Relaxed structures: P42/mnm RuO2(101) on P63/mmc Tc(10-10)

1 cell of RuO2(101) on 2 of Tc(10-10), with [010] along [0001]; the film is strained by +0.4% and −2.1% in the plane and +0.8% along its normal. The learned potential PET-MAD placed the film on the substrate, for up to three pairs of terminations. DFT then relaxed up to 6 Å on each side of the interface, with the rest of the substrate held and the rest of the film rigid, and the same atoms of each slab alone.

The interface (20 O, 10 Ru and 20 Tc atoms), relaxed in r2SCAN+rVV10:
50
Lattice="0 4.3765 0 -5.4666 0 0 0 0 38.4" pbc="T T F"
Tc -2.736 3.28 7.589
Tc -0.003 3.28 7.589
Tc -4.096 1.089 8.262
Tc -1.362 1.089 8.262
Tc -4.101 3.28 9.81
Tc -1.368 3.28 9.81
Tc -2.734 1.091 10.607
Tc -0.001 1.091 10.607
Tc -2.733 3.282 12.222
Tc 0 3.282 12.222
Tc -4.103 1.095 12.977
Tc -1.379 1.101 12.997
Tc -4.069 3.265 14.58
Tc -1.385 3.281 14.623
Tc -5.462 1.089 15.285
Tc -2.738 1.111 15.426
Tc -5.392 3.269 16.827
Tc -2.639 3.275 16.998
Tc -1.345 1.076 17.66
Tc -4.196 1.154 17.651
O -1.67 3.758 18.833
O -4.353 4.143 19.049
Ru -0.068 2.703 19.624
Ru -2.815 0.713 19.822
O -1.241 1.509 20.573
O -4.009 1.955 20.583
O -5.407 3.683 21.547
O -2.663 4.107 21.589
Ru -1.078 0.612 22.349
Ru -3.842 2.814 22.346
O -4.975 1.493 23.155
O -2.242 1.936 23.159
O -3.67 3.671 24.129
O -0.928 4.132 24.123
Ru -4.808 0.622 24.923
Ru -2.075 2.811 24.925
O -3.201 1.469 25.715
O -0.481 1.967 25.713
O -1.9 3.666 26.692
O -4.632 4.145 26.69
Ru -3.042 0.604 27.502
Ru -0.31 2.834 27.502
O -1.455 1.485 28.278
O -4.189 1.949 28.278
O -0.145 3.708 29.264
O -2.878 4.101 29.263
Ru -1.269 0.734 30.037
Ru -4.003 2.699 30.041
O -5.246 1.556 30.794
O -2.512 1.885 30.797

The slab of P63/mmc Tc(10-10) alone (20 Tc atoms), relaxed in r2SCAN+rVV10:
20
Lattice="0 4.3765 0 -5.4666 0 0 0 0 23.04" pbc="T T F"
Tc -2.736 3.28 6.507
Tc -0.003 3.28 6.507
Tc -4.096 1.089 7.18
Tc -1.362 1.089 7.18
Tc -4.101 3.28 8.727
Tc -1.368 3.28 8.727
Tc -2.734 1.091 9.525
Tc -0.001 1.091 9.525
Tc -2.733 3.282 11.14
Tc 0 3.282 11.14
Tc -4.1 1.093 11.897
Tc -1.367 1.093 11.897
Tc -4.099 3.282 13.53
Tc -1.366 3.282 13.53
Tc -2.733 1.093 14.269
Tc 0 1.093 14.269
Tc -2.733 3.281 15.837
Tc 0 3.281 15.837
Tc -4.1 1.093 16.492
Tc -1.367 1.093 16.492

The strained slab of P42/mnm RuO2(101) alone (20 O and 10 Ru atoms), relaxed in r2SCAN+rVV10:
30
Lattice="0 4.3765 0 -5.4666 0 0 0 0 25.6" pbc="T T F"
O -1.629 3.805 6.933
O -4.361 4.126 6.934
Ru -2.873 0.567 7.687
Ru -0.141 2.99 7.688
O -1.254 1.579 8.462
O -3.987 1.976 8.461
O -5.382 3.744 9.443
O -2.648 4.189 9.443
Ru -1.071 0.701 10.222
Ru -3.804 2.856 10.221
O -4.945 1.546 11.033
O -2.212 2.01 11.034
O -3.643 3.731 12.003
O -0.91 4.201 12.004
Ru -4.781 0.682 12.803
Ru -2.048 2.871 12.804
O -3.175 1.53 13.594
O -0.454 2.028 13.592
O -1.874 3.726 14.572
O -4.605 4.205 14.569
Ru -3.015 0.664 15.381
Ru -0.284 2.895 15.381
O -1.429 1.545 16.157
O -4.162 2.01 16.157
O -0.119 3.769 17.143
O -2.851 4.161 17.142
Ru -1.243 0.794 17.916
Ru -3.976 2.759 17.921
O -5.22 1.616 18.674
O -2.485 1.945 18.676
